Relaxed surfaces of MnMg2WO6 (P-1)

Miller indices refer to the conventional cell with roughly a = 6.1 Å, b = 6.1 Å, c = 6.1 Å, alpha = 90.8°, beta = 90.8°, gamma = 90.8°. A slab's termination, or an adsorbate's site, needn't be the most stable one. Unless it was free, the lattice is the bulk crystal's, which may come from another functional.

A (011) slab with CO added as an adsorbate (1 C, 8 Mg, 4 Mn, 25 O and 4 W atoms), relaxed in r2SCAN with the first 13 atoms held:
42
Lattice="6.1123 0 0 0.119 8.6662 0 0 0 22.3407" pbc="T T F"
O 5.792 3.187 6.277
O 3.188 7.463 6.254
O 2.296 1.485 6.418
Mn 4.11 2.204 6.436
Mg 5.132 7.693 6.752
O 5.136 5.808 6.995
Mg 3.124 5.669 7.328
O 0.749 8.189 7.433
W 2.379 0.022 7.506
O 4.371 0.596 7.731
O 3.781 3.722 7.839
W 5.732 4.223 7.759
O 1.395 4.835 7.877
O 2.901 7.089 8.744
Mg 2.178 3.053 8.856
O 0.12 2.787 8.956
Mg 5.87 0.805 9.102
O 2.101 0.993 9.153
O 5.368 5.091 9.591
Mn 1.05 6.32 9.574
Mn 4.117 6.539 10.263
O 5.931 7.797 10.259
O 2.968 3.206 10.675
Mg 5.256 3.414 10.739
O 4.919 1.408 10.897
Mg 2.856 1.161 11.002
O 2.285 5.788 11.085
O 0.688 3.632 12.04
O 3.749 8.035 11.965
O 1.251 0.514 12.058
W 5.528 8.619 12.083
W 2.644 4.186 12.315
O 4.408 4.633 12.409
Mg 2.021 7.191 12.517
O 6.117 7.024 12.834
Mg 6.12 5.11 13.197
Mn 0.866 2.037 13.388
O 2.684 2.707 13.408
O 5.35 1.006 13.567
O 1.995 5.417 13.576
C 6.124 3.544 15.057
O 6.036 3.178 16.131

A (011) slab with H2O added as an adsorbate (2 H, 8 Mg, 4 Mn, 25 O and 4 W atoms), relaxed in r2SCAN with the first 13 atoms held:
43
Lattice="6.1123 0 0 0.119 8.6662 0 0 0 22.3407" pbc="T T F"
O 5.792 3.187 6.277
O 3.188 7.463 6.254
O 2.296 1.485 6.418
Mn 4.11 2.204 6.436
Mg 5.132 7.693 6.752
O 5.136 5.808 6.995
Mg 3.124 5.669 7.328
O 0.749 8.189 7.433
W 2.379 0.022 7.506
O 4.371 0.596 7.731
O 3.781 3.722 7.839
W 5.732 4.223 7.759
O 1.395 4.835 7.877
O 2.909 7.093 8.747
Mg 2.17 3.052 8.846
O 0.119 2.792 8.966
Mg 5.854 0.816 9.115
O 2.099 0.998 9.143
Mn 1.029 6.37 9.537
O 5.37 5.1 9.58
Mn 4.124 6.55 10.293
O 5.912 7.822 10.274
O 2.86 3.198 10.705
Mg 5.298 3.444 10.76
O 4.903 1.452 10.918
Mg 2.855 1.147 10.976
O 2.218 5.827 11.077
O 1.261 0.512 12.038
O 3.754 8.063 11.974
W 5.414 0.004 12.117
O 0.667 3.651 12.146
W 2.614 4.266 12.286
O 4.382 4.754 12.251
Mg 1.997 7.232 12.509
O 6.091 7.072 12.88
Mg 6.05 5.155 13.246
Mn 0.983 2.061 13.437
O 2.815 2.874 13.515
O 5.384 1.048 13.596
O 1.972 5.479 13.583
H 4.444 3.405 14.361
O 5.245 3.875 14.709
H 5.127 3.95 15.659

A (011) slab with H2O added as an adsorbate (2 H, 8 Mg, 4 Mn, 25 O and 4 W atoms), relaxed in r2SCAN with the first 13 atoms held:
43
Lattice="6.1123 0 0 0.119 8.6662 0 0 0 22.3407" pbc="T T F"
O 5.792 3.187 6.277
O 3.188 7.463 6.254
O 2.296 1.485 6.418
Mn 4.11 2.204 6.436
Mg 5.132 7.693 6.752
O 5.136 5.808 6.995
Mg 3.124 5.669 7.328
O 0.749 8.189 7.433
W 2.379 0.022 7.506
O 4.371 0.596 7.731
O 3.781 3.722 7.839
W 5.732 4.223 7.759
O 1.395 4.835 7.877
Mg 2.151 3.017 8.753
O 2.907 7.077 8.763
O 0.126 2.793 8.966
Mg 5.8 0.848 9.135
O 2.123 0.988 9.137
Mn 1.006 6.42 9.541
O 5.386 5.108 9.567
Mn 4.108 6.525 10.339
O 5.877 7.869 10.262
O 2.607 3.198 10.668
Mg 5.451 3.509 10.82
O 4.879 1.544 10.945
Mg 2.85 1.161 10.988
O 2.072 5.853 11.154
O 3.76 8.08 11.945
O 1.242 0.576 12.032
W 5.424 0.029 12.12
O 4.312 4.789 12.068
W 2.563 4.241 12.199
O 0.579 3.855 12.396
Mg 2.026 7.28 12.579
O 6.141 7.114 12.86
O 2.732 2.883 13.399
Mg 5.729 5.287 13.426
Mn 0.914 2.104 13.497
O 5.36 1.056 13.603
O 2.285 5.627 13.711
H 3.095 5.501 14.339
O 4.543 5.287 14.888
H 4.613 5.349 15.838

A (011) slab with H2O added as an adsorbate (2 H, 8 Mg, 4 Mn, 25 O and 4 W atoms), relaxed in r2SCAN with the first 13 atoms held:
43
Lattice="6.1123 0 0 0.119 8.6662 0 0 0 22.3407" pbc="T T F"
O 5.792 3.187 6.277
O 3.188 7.463 6.254
O 2.296 1.485 6.418
Mn 4.11 2.204 6.436
Mg 5.132 7.693 6.752
O 5.136 5.808 6.995
Mg 3.124 5.669 7.328
O 0.749 8.189 7.433
W 2.379 0.022 7.506
O 4.371 0.596 7.731
O 3.781 3.722 7.839
W 5.732 4.223 7.759
O 1.395 4.835 7.877
O 2.9 7.078 8.727
Mg 2.172 3.001 8.794
O 0.117 2.778 8.957
Mg 5.84 0.811 9.133
O 2.112 0.963 9.169
Mn 1.032 6.375 9.493
O 5.38 5.088 9.596
Mn 4.177 6.625 10.219
O 5.917 7.799 10.22
O 2.929 3.223 10.59
Mg 5.281 3.413 10.761
O 4.919 1.419 10.963
O 2.314 5.801 11.013
Mg 2.824 1.198 11.103
O 3.741 8.011 11.905
O 1.189 0.451 12.094
O 0.759 3.62 12.096
W 2.595 4.305 12.141
W 5.546 8.619 12.144
O 4.401 4.485 12.395
Mg 2.007 7.211 12.507
O 6.089 6.954 12.812
O 2.753 2.507 13.237
Mg 6.068 5.049 13.377
O 2.069 5.428 13.524
O 5.203 0.914 13.648
Mn 0.716 2.176 13.64
H 3.583 2.305 13.694
O 6.063 3.685 14.785
H 0.154 3.789 15.713

A (011) slab with H2O added as an adsorbate (2 H, 8 Mg, 4 Mn, 25 O and 4 W atoms), relaxed in r2SCAN with the first 13 atoms held:
43
Lattice="6.1123 0 0 0.119 8.6662 0 0 0 22.3407" pbc="T T F"
O 5.792 3.187 6.277
O 3.188 7.463 6.254
O 2.296 1.485 6.418
Mn 4.11 2.204 6.436
Mg 5.132 7.693 6.752
O 5.136 5.808 6.995
Mg 3.124 5.669 7.328
O 0.749 8.189 7.433
W 2.379 0.022 7.506
O 4.371 0.596 7.731
O 3.781 3.722 7.839
W 5.732 4.223 7.759
O 1.395 4.835 7.877
O 2.9 7.078 8.726
Mg 2.171 2.998 8.787
O 0.117 2.776 8.956
Mg 5.837 0.81 9.136
O 2.111 0.961 9.171
Mn 1.032 6.376 9.493
O 5.383 5.088 9.596
Mn 4.176 6.623 10.218
O 5.915 7.797 10.226
O 2.937 3.229 10.576
Mg 5.289 3.41 10.761
O 4.919 1.417 10.969
O 2.317 5.802 11.01
Mg 2.821 1.203 11.106
O 3.737 8.009 11.91
O 1.185 0.447 12.102
O 0.77 3.614 12.09
W 2.604 4.302 12.131
W 5.541 8.612 12.15
O 4.407 4.491 12.391
Mg 2.004 7.205 12.51
O 6.087 6.95 12.818
O 2.772 2.484 13.198
Mg 6.079 5.035 13.385
O 2.069 5.415 13.517
Mn 0.734 2.16 13.629
H 3.61 2.238 13.618
O 5.192 0.916 13.653
O 6.125 3.669 14.791
H 5.495 3.485 15.487

A (011) slab (8 Mg, 4 Mn, 24 O and 4 W atoms), relaxed in r2SCAN with the first 13 atoms held:
40
Lattice="6.1123 0 0 0.119 8.6662 0 0 0 22.3407" pbc="T T F"
O 5.792 3.187 6.277
O 3.188 7.463 6.254
O 2.296 1.485 6.418
Mn 4.11 2.204 6.436
Mg 5.132 7.693 6.752
O 5.136 5.808 6.995
Mg 3.124 5.669 7.328
O 0.749 8.189 7.433
W 2.379 0.022 7.506
O 4.371 0.596 7.731
O 3.781 3.722 7.839
W 5.732 4.223 7.759
O 1.395 4.835 7.877
O 2.898 7.089 8.745
Mg 2.178 3.058 8.857
O 0.126 2.785 8.956
Mg 5.869 0.8 9.096
O 2.106 1 9.145
O 5.367 5.08 9.599
Mn 1.045 6.332 9.573
O 5.905 7.792 10.241
Mn 4.115 6.541 10.267
O 2.937 3.206 10.695
Mg 5.283 3.406 10.744
O 4.915 1.421 10.884
Mg 2.863 1.149 10.984
O 2.263 5.784 11.094
O 1.26 0.485 12.002
O 3.765 8.038 11.963
O 0.67 3.61 12.108
W 5.54 8.649 12.082
W 2.661 4.185 12.333
O 4.41 4.683 12.409
Mg 2.036 7.204 12.512
O 6.137 7.064 12.844
Mg 6.141 5.179 13.089
Mn 0.931 2.002 13.404
O 2.744 2.721 13.421
O 5.361 1.019 13.564
O 1.972 5.41 13.586
